Relaxed structures: amorphous Ge35Sb15Se50

A learned potential made each cell by melting and quenching, and DFT then relaxed it at 0 K.

A cell of the glass, with its volume free (Ge34Sb14Se48), relaxed in r2SCAN+rVV10:
96
Lattice="13.8308 0 0 0 13.8308 0 0 0 13.8308" pbc="T T T"
Se 7.294 6.049 0.117
Ge 11.955 2.933 0.28
Se 2.54 3.86 0.265
Ge 8.862 7.816 0.812
Se 11.478 10.598 0.873
Ge 1.6 12.608 0.944
Ge 7.987 3.611 0.978
Ge 5.192 12.788 0.952
Se 8.743 13.43 0.993
Ge 0.257 4.555 1.103
Ge 9.202 11.132 1.2
Se 5.504 1.478 1.347
Ge 5.033 6.63 1.284
Se 11.972 0.786 1.431
Sb 1.006 9.566 1.659
Se 10.298 4.009 1.964
Se 5.718 8.726 2.218
Sb 0.548 0.831 2.357
Se 2.283 7.384 2.65
Se 3.365 12.824 2.769
Ge 12.438 9.734 2.93
Sb 3.019 3.103 3.116
Ge 4.794 5.088 3.2
Se 8.285 10.703 3.341
Se 7.059 4.141 3.368
Sb 8.079 8.132 3.391
Ge 6.315 1.815 3.568
Se 11.402 7.756 3.891
Ge 2.188 10.931 3.909
Sb 10.417 2.266 4.027
Sb 0.927 4.987 4.088
Ge 0.247 12.627 4.175
Se 8.206 0.663 4.32
Ge 3.787 8.553 4.314
Se 11.942 11.557 4.357
Se 4.564 1.86 5.138
Se 13.424 2.921 5.184
Se 4.752 6.361 5.17
Se 9.732 4.375 5.372
Se 1.293 8.586 5.798
Sb 6.015 11.829 5.923
Se 3.359 12.033 6.217
Se 9.184 11.193 6.332
Sb 11.702 8.425 6.451
Ge 13.736 13.631 6.453
Ge 1.501 6.145 6.662
Se 5.919 9.306 6.679
Ge 1.304 1.916 6.818
Ge 11.479 3.859 7.046
Se 11.341 0.292 7.086
Ge 12.787 6.023 7.158
Se 9.425 7.435 7.264
Ge 8.151 9.418 7.532
Sb 2.452 10.037 7.657
Sb 6.02 2.685 7.829
Se 3.537 3.929 7.837
Se 0.104 11.441 7.786
Sb 6.904 5.498 8.101
Se 6.281 13.222 8.094
Sb 10.592 11.999 8.393
Ge 9.449 4.447 8.549
Se 13.789 2.794 8.775
Se 8.55 2.274 9.329
Se 2.487 0.079 9.396
Ge 8.14 12.481 9.394
Ge 12.659 6.255 9.665
Se 8.096 10.037 9.821
Ge 0.414 12.796 9.801
Se 3.705 7.545 9.88
Ge 3.48 3.609 10.167
Se 4.682 11.205 10.254
Se 5.215 1.947 10.362
Ge 1.559 2.095 10.399
Se 12.14 8.496 10.419
Sb 12.241 0.775 10.496
Se 10.681 5.133 10.681
Se 6.722 5.44 10.704
Se 0.547 5.355 11.09
Ge 4.254 5.668 11.249
Ge 9.972 7.498 11.329
Ge 7.33 2.937 11.409
Sb 5.273 8.975 11.42
Se 0.844 11.039 11.414
Se 7.429 13.255 11.546
Se 11.256 12.415 11.779
Ge 3.091 11.493 11.988
Se 0.274 1.378 12.282
Se 10.195 2.182 12.401
Ge 9.51 13.744 12.603
Ge 13.013 8.743 13.021
Se 3.394 13.602 13.098
Ge 0.535 6.544 13.225
Se 3.641 9.699 13.437
Se 8.166 9.749 13.377
Ge 3.13 6.168 13.477
Se 10.94 6.952 13.735

A cell of the glass, with its volume free (Ge35Sb16Se51), relaxed in r2SCAN+rVV10:
102
Lattice="14.1698 0 0 0 14.1698 0 0 0 14.1698" pbc="T T T"
Sb 6.716 4.631 0.093
Ge 11.613 8.234 0.141
Se 10.422 10.215 0.522
Se 13.807 4.62 0.727
Ge 0.766 6.754 0.706
Se 10.358 6.3 0.822
Se 3.088 0.422 1.193
Se 4.35 7.692 1.196
Sb 7.267 13.093 1.16
Se 13.496 8.483 1.559
Ge 3.444 12.226 1.825
Ge 0.853 0.966 1.901
Se 3.156 4.252 2.241
Ge 2.597 6.582 2.321
Se 12.651 12.266 2.329
Ge 0.919 3.432 2.47
Ge 11.955 5.862 2.775
Sb 10.491 13.689 2.753
Se 7.677 10.404 2.899
Se 6.558 2.594 3.025
Se 11.494 3.353 3.204
Se 5.486 13.061 3.365
Se 6.627 6.185 3.827
Se 1.752 12.011 3.858
Ge 14.106 13.742 3.858
Ge 8.634 7.795 4.034
Ge 9.344 11.646 4.101
Ge 5.128 1.159 4.231
Se 2.764 1.454 4.729
Sb 13.768 4.214 4.739
Se 4.159 8.863 4.743
Ge 7.387 4.027 4.807
Ge 2.282 7.104 4.756
Se 0.23 8.422 4.985
Se 11.131 0.21 5.129
Ge 9.961 3.97 5.134
Se 10.521 6.345 5.071
Se 11.076 10.353 5.11
Ge 6.365 10.732 5.055
Ge 8.444 0.972 5.622
Ge 3.203 13.233 5.556
Ge 5.7 7.118 6.04
Se 8.12 12.572 5.979
Se 13.81 1.993 6.123
Se 2.238 4.681 6.087
Ge 12.323 12.3 6.133
Se 7.649 8.726 6.25
Ge 0.69 10.783 6.165
Se 5.923 1.06 6.53
Ge 3.013 9.771 6.723
Ge 5.834 3.553 6.888
Sb 12.647 8.127 7.26
Sb 1.834 2.305 7.527
Ge 11.015 3.355 7.538
Se 1.475 13.162 7.491
Se 4.794 11.106 7.723
Se 9.331 1.398 7.942
Ge 9.293 10.646 7.886
Ge 1.799 6.036 8.031
Se 3.163 7.971 8.342
Se 9.349 5.093 8.42
Ge 7.808 3.296 8.462
Se 11.106 12.537 8.459
Se 13.628 6.057 8.584
Se 14.155 9.836 8.671
Ge 3.292 12.509 8.933
Se 10.438 8.549 9.012
Se 3.067 4.697 9.548
Se 4.104 0.469 9.615
Se 0.256 2.179 9.854
Se 7.583 10.923 9.909
Ge 12.596 11.262 9.851
Ge 11.972 2.924 10.025
Sb 6.415 6.803 10.089
Se 7.214 2.716 10.734
Se 2.851 11.039 10.727
Sb 7.672 13.428 10.691
Se 13.747 13.168 10.796
Ge 11.093 9.67 11.034
Se 10.928 1.12 11.309
Sb 1.086 4.252 11.264
Sb 8.919 6.57 11.421
Se 12.116 4.516 11.88
Ge 3.33 0.423 11.962
Sb 4.991 4.535 11.984
Ge 1.658 12.672 11.955
Se 12.517 8.12 12.117
Se 5.469 8.311 12.075
Ge 8.49 4.08 12.319
Sb 8.843 10.23 12.471
Ge 5.566 13.56 12.496
Se 1.599 7.315 12.685
Se 9.195 12.812 12.756
Sb 2.756 2.79 13.164
Sb 10.655 2.829 13.236
Ge 3.901 6.739 13.182
Sb 7.438 7.419 13.836
Sb 12.836 12.794 13.803
Se 0.967 11.508 13.912
Se 5.705 11.577 13.941
Se 6.439 1.034 14.048
Se 13.649 1.06 14.07

A cell of the glass, with its volume free (Ge34Sb14Se48), relaxed in r2SCAN+rVV10:
96
Lattice="13.7953 0 0 0 13.7953 0 0 0 13.7953" pbc="T T T"
Ge 8.105 7.992 0.099
Se 3.104 5.185 0.379
Sb 4.775 10.871 0.393
Ge 8.26 1.77 0.575
Se 11.147 12.817 0.711
Sb 11.16 6.267 1.182
Ge 0.479 11.488 1.24
Sb 1.971 7.334 1.323
Se 1.002 2.12 1.496
Ge 8.519 5.614 1.561
Se 5.679 8.785 1.666
Ge 10.418 1.01 1.798
Se 11.265 9.339 1.798
Ge 9.599 11.187 1.844
Se 6.542 2.262 2.136
Sb 12.373 3.01 2.134
Se 2.786 11.067 2.095
Ge 2.096 4.09 2.266
Se 6.296 12.375 2.547
Ge 5.148 5.542 2.858
Se 0.63 5.72 3.087
Se 13.753 13.269 3.07
Ge 7.338 4.236 3.259
Se 8.272 7.379 3.356
Sb 7.125 10.098 3.501
Se 3.875 3.58 3.728
Se 9.272 0.364 3.806
Sb 4.158 13.15 3.848
Se 0.302 9.33 4.305
Se 3.883 7.383 4.485
Ge 13.015 11.52 4.532
Se 11.613 6.489 4.943
Ge 1.535 0.132 5.026
Sb 10.461 10.846 4.973
Ge 5.24 9.379 5.295
Ge 8.557 4.157 5.393
Ge 9.244 6.559 5.355
Se 5.464 1.113 5.536
Se 10.809 3.312 5.507
Ge 12.035 8.745 5.539
Se 0.64 2.37 5.62
Se 3.746 11.263 5.672
Ge 10.555 0.832 5.911
Se 7.494 11.558 6.484
Se 0.207 12.459 6.529
Ge 1.374 9.756 6.834
Sb 3.685 3.587 7.04
Sb 3.665 6.563 6.974
Se 9.024 8.25 6.991
Ge 6.618 13.603 7.079
Se 1.161 7.103 7.385
Sb 6.33 7.948 7.362
Se 8.63 1.098 7.733
Ge 7.876 3.465 7.655
Sb 11.21 11.816 7.658
Ge 0.596 2.049 7.988
Sb 11.691 4.541 8.005
Sb 12.598 9.303 8.093
Se 5.794 3.933 8.731
Se 12.169 2.104 8.844
Se 1.79 3.937 8.849
Se 1.786 0.263 8.935
Ge 8.94 11.444 9.113
Se 5.375 13.579 9.14
Se 9.347 4.611 9.156
Se 2.949 10.042 9.263
Ge 5.332 9.502 9.378
Ge 1.699 7.968 9.734
Se 9.208 9.259 10.179
Ge 12.709 13.162 10.229
Se 12.75 5.677 10.419
Se 3.346 6.303 10.426
Sb 6.571 11.689 10.42
Ge 13.059 8.144 10.692
Se 10.11 12.841 11.005
Ge 2.024 1.65 11.053
Ge 6.851 1.98 11.137
Ge 4.858 7.955 11.285
Se 0.12 11.275 11.332
Se 4.74 2.97 12.02
Se 6.849 6.772 11.951
Ge 10.089 10.611 12.01
Se 3.212 13.377 12.137
Se 13.416 0.95 12.153
Ge 0.272 4.721 12.4
Se 8.403 3.564 12.734
Se 10.35 7.319 12.69
Se 3.365 8.957 12.865
Ge 0.922 12.865 12.951
Se 6.877 0.167 13.09
Ge 11.999 9.298 13.138
Se 0.188 7.092 13.237
Se 8.185 10.617 13.51
Se 11.776 3.983 13.587
Ge 6.356 4.811 13.647
Ge 4.547 1.191 13.785

A cell of the glass, with its volume free (Ge36Sb16Se52), relaxed in r2SCAN+rVV10:
104
Lattice="14.2528 0 0 0 14.2528 0 0 0 14.2528" pbc="T T T"
Sb 7.128 10.121 0.128
Se 13.343 13.506 0.144
Sb 10.575 13.506 0.184
Ge 1.212 7.058 0.517
Ge 8.222 4.267 0.743
Se 7.672 13.278 0.865
Se 1.788 10.892 0.953
Se 1.929 3 1.14
Sb 5.785 6.196 1.08
Se 11.933 5.896 1.398
Se 9.069 8.497 1.371
Se 12.626 9.524 1.443
Ge 6.657 1.339 1.537
Sb 4.918 8.87 1.921
Se 9.559 2.633 2.04
Ge 13.952 11.983 2.024
Se 4.534 0.254 2.224
Se 12.652 2.106 2.64
Se 10.841 12.992 2.718
Ge 0.786 1.747 2.79
Se 0.936 7.327 2.871
Ge 8.515 12.364 2.87
Se 1.56 13.746 2.926
Se 3.704 4.785 3.285
Ge 8.626 9.904 3.337
Ge 3.282 7.204 3.48
Se 3.963 11.29 3.664
Se 8.941 5.708 3.941
Sb 13.259 4.252 4.101
Ge 6.558 8.795 4.124
Ge 8.774 3.302 4.204
Ge 5.094 13.378 4.2
Se 10.489 9.887 4.811
Se 7.46 13.363 4.76
Se 6.534 2.684 4.934
Se 1.046 2.678 4.993
Ge 6.986 6.521 5.051
Se 0.769 10.794 5.058
Ge 1.214 13.244 5.346
Ge 10.55 2.059 5.514
Sb 5.032 4.748 5.466
Sb 13.12 0.448 5.605
Se 3.308 7.578 5.896
Sb 3.426 10.255 6.067
Se 11.756 4.108 6.188
Se 12.999 7.586 6.232
Se 6.256 10.087 6.182
Sb 10.338 7.762 6.372
Sb 3.729 13.512 6.541
Se 11.539 12.783 6.614
Sb 3.6 2.073 7.23
Se 8.948 1.27 7.334
Sb 13.685 9.996 7.272
Se 7.455 6.752 7.438
Ge 14.055 0.544 8.118
Ge 5.693 8.389 8.07
Ge 8.689 11.036 8.32
Ge 10.657 14.16 8.33
Se 1.376 8.993 8.597
Se 0.263 5.246 8.744
Se 10.461 9.173 8.694
Se 3.836 5.802 8.824
Se 0.491 12.564 8.762
Se 1.588 1.939 8.938
Ge 12.924 7.104 8.873
Sb 7.427 3.116 9.083
Se 10.859 5.513 9.126
Se 6.583 13.383 9.311
Se 12.232 1.239 9.508
Se 3.544 10.845 9.674
Ge 2.663 13.36 9.692
Sb 4.928 1.689 9.796
Ge 1.793 6.759 9.979
Se 7.26 9.788 10.047
Se 10.035 12.577 9.998
Ge 9.388 7.246 10.14
Ge 4.321 4.247 10.527
Ge 5.662 11.518 10.489
Ge 12.713 4.298 10.683
Se 8.837 1.875 10.929
Se 6.649 4.76 11.307
Ge 8.066 13.707 11.327
Se 0.29 2.19 11.913
Se 13.103 6.536 12.003
Se 14.088 10.069 12.008
Ge 13.601 12.596 11.977
Se 4.344 7.979 12.177
Se 1.843 13.282 12.18
Se 2.71 4.632 12.346
Ge 10.761 7.201 12.389
Sb 2.781 10.823 12.45
Se 5.295 11.925 12.813
Ge 7.552 3.015 12.856
Se 11.226 3.315 12.862
Ge 2.487 2.076 13.033
Sb 6.829 7.649 12.977
Se 10.367 11.248 13.047
Se 5.895 1.415 13.332
Ge 3.532 6.468 13.874
Ge 13.443 2.824 14.027
Ge 10.319 5.258 13.972
Ge 13.766 5.357 14.149
Ge 10.895 9.174 14.08
Ge 0.277 9.304 14.235

A cell of the glass, with its volume free (Ge34Sb14Se48), relaxed in r2SCAN+rVV10:
96
Lattice="13.8518 0 0 0 13.8518 0 0 0 13.8518" pbc="T T T"
Se 0.064 7.918 0.027
Se 4.85 12.211 0.138
Ge 11.665 13.053 0.242
Se 6.972 6.508 0.275
Ge 9.324 5.874 0.57
Se 13.605 0.49 0.728
Se 13.458 4.421 0.786
Ge 3.008 13.594 0.936
Se 7.111 2.712 1.026
Se 9.669 0.07 1.089
Ge 0.326 10.119 1.06
Ge 1.258 6.179 1.287
Se 8.197 10.477 1.269
Se 11.869 10.921 1.271
Se 10.243 7.727 1.704
Ge 9.043 3.772 1.855
Ge 6.16 11.462 1.956
Sb 7.482 8.403 2.62
Se 4.916 9.605 2.742
Ge 13.404 1.859 2.766
Ge 10.865 2.383 2.85
Se 4.684 6.105 2.851
Se 4.608 2.249 3.384
Se 2.737 12.877 3.435
Ge 2.43 6.942 3.513
Se 6.631 13.19 3.497
Sb 0.965 10.011 3.69
Se 8.006 4.772 3.831
Se 11.854 4.463 3.93
Ge 2.246 1.525 4.003
Sb 13.154 7.638 3.982
Ge 4.208 4.33 4.354
Se 1.809 4.713 4.533
Se 9.686 1.332 4.722
Sb 10.375 8.153 4.655
Se 10.757 11.474 4.699
Ge 13.132 11.859 4.745
Se 13.358 0.381 4.844
Ge 4.735 12.786 4.885
Ge 10.027 5.468 5.019
Se 7.546 9.935 5.136
Ge 5.175 10.327 5.352
Ge 6.176 6.945 5.56
Ge 7.783 2.894 5.752
Se 3.96 8.258 5.892
Ge 11.379 2.396 6.318
Se 5.313 4.733 6.397
Se 0.377 7.526 6.396
Se 2.941 1.729 6.496
Ge 0.34 5.058 6.941
Se 9.508 4.261 7.063
Se 13.599 11.285 7.086
Ge 3.807 13.383 7.236
Sb 11.014 11.293 7.299
Se 7.953 12.929 7.312
Se 10.568 8.629 7.351
Ge 7.635 9.811 7.753
Ge 0.919 1.404 7.991
Se 6.932 7.376 7.976
Se 5.273 10.697 7.99
Ge 6.077 0.261 8.338
Se 11.323 0.893 8.349
Se 2.383 5.379 8.432
Ge 4.593 8.289 8.423
Ge 12.79 8.121 8.453
Ge 9.166 0.309 8.977
Se 7.563 2.142 8.971
Se 12.123 5.798 8.957
Ge 1.909 3.215 9.454
Se 1.747 13.586 9.673
Se 1.702 9.235 10.074
Ge 1.188 6.767 10.441
Sb 9.268 10.015 10.353
Se 3.992 2.858 10.634
Se 8.809 6.285 10.598
Se 5.818 13.136 10.576
Se 5.218 6.03 10.795
Sb 13.316 10.859 10.815
Ge 9.392 12.703 11.034
Se 0.181 3.749 11.107
Sb 3.581 0.439 11.38
Ge 12.528 6.471 11.373
Se 6.953 9.579 11.591
Sb 3.494 10.315 11.704
Se 11.706 13.185 11.673
Ge 7.024 7.216 11.833
Ge 3.233 6.643 11.993
Sb 11.474 9.028 12.023
Se 10.295 3.005 12.222
Ge 10.369 5.424 12.237
Sb 7.727 2.714 12.259
Sb 1.334 11.748 13.038
Sb 7.848 13.743 12.961
Sb 1.352 3.071 13.273
Se 3.841 8.429 13.45
Se 3.148 4.999 13.808

A cell of the glass, with its volume free (Ge36Sb16Se52), relaxed in r2SCAN+rVV10:
104
Lattice="14.3885 0 0 0 14.3885 0 0 0 14.3885" pbc="T T T"
Ge 3.217 10.547 0.008
Ge 2.368 14.318 0.128
Ge 9.892 2.228 0.201
Ge 8.211 9.823 0.325
Ge 6.216 13.121 0.352
Se 5.164 3.626 0.492
Ge 0.769 8.645 0.495
Se 12.663 8.584 0.718
Se 0.237 13.582 0.7
Ge 2.96 4.535 1.235
Se 5.954 10.643 1.257
Se 11.491 0.976 1.399
Sb 9.233 12.206 1.357
Sb 6.779 6.174 1.704
Se 5.756 0.412 2.05
Se 9.078 3.579 1.97
Se 12.95 4.409 1.953
Ge 3.385 0.709 2.195
Se 8.624 8.224 2.191
Sb 4.01 7.255 2.387
Se 1.039 10.284 2.585
Se 11.494 11.751 2.59
Ge 11.241 2.877 2.845
Se 2.565 2.827 2.922
Ge 0.343 12.718 2.999
Ge 13.237 9.136 3.209
Ge 5.185 9.488 3.248
Se 0.484 7.173 3.56
Se 2.558 13.572 3.788
Ge 13.204 5.57 4.019
Ge 7.346 8.787 4.18
Se 11.054 6.588 4.288
Se 13.175 0.416 4.371
Sb 6.644 12.55 4.525
Se 9.247 0.234 4.591
Se 7.487 6.472 4.856
Sb 11.306 12.999 4.861
Se 3.759 6.384 5.032
Se 5.63 2.031 5.093
Se 8.512 10.689 5.15
Sb 4.258 11.059 5.147
Sb 11.729 2.315 5.486
Sb 14.092 3.923 5.862
Sb 2.097 8.3 5.859
Se 12.323 9.557 6.408
Ge 11.473 7.345 6.508
Sb 3.655 1.305 6.608
Ge 5.767 6.58 6.584
Ge 5.792 3.886 6.723
Ge 5.668 9.367 6.782
Sb 9 0.323 7.24
Se 9.543 4.254 7.238
Ge 6.787 13.177 7.154
Se 0.548 11.499 7.414
Se 9.247 7.946 7.481
Ge 12.808 0.87 7.895
Ge 7.724 2.678 7.871
Sb 12.886 5.539 7.932
Se 3.749 3.509 7.975
Se 3.593 8.999 8.131
Ge 3.106 11.567 8.056
Sb 0.885 7.11 8.217
Ge 13.914 9.437 8.2
Ge 6.895 10.964 8.305
Se 5.054 14.293 8.377
Se 0.904 0.552 8.761
Ge 9.038 5.931 8.816
Sb 9.423 10.294 9.009
Se 11.873 13.195 8.988
Se 11.669 2.364 9.502
Se 6.831 5.879 9.683
Ge 0.002 12.469 9.826
Se 7.951 2.27 10.262
Se 8.31 13.14 10.348
Se 0.177 3.794 10.397
Se 13.257 9.945 10.397
Se 10.648 6.241 10.508
Se 2.696 11.876 10.453
Ge 11.526 0.422 10.793
Ge 0.642 1.494 10.919
Sb 6.597 11.223 11.038
Se 8.357 9.304 11.148
Sb 1.668 9.432 11.105
Ge 7.431 4.295 11.379
Se 4.473 1.859 11.561
Se 3.779 5.661 11.615
Ge 1.419 5.018 11.999
Se 13.439 0.275 12.21
Ge 9.58 14.001 12.178
Ge 9.635 5.086 12.348
Se 0.29 7.004 12.283
Se 4.188 9.289 12.382
Ge 5.233 3.891 12.53
Ge 2.384 1.577 12.665
Se 11.137 3.286 12.834
Se 0.821 10.647 13.258
Se 8.136 1.038 13.494
Se 10.628 12.373 13.512
Se 3.965 12.822 13.493
Se 6.612 7.004 13.59
Ge 4.205 7.214 13.694
Se 1.383 3.458 13.848
Se 10.004 6.677 14.03
Ge 12.433 6.178 14.218
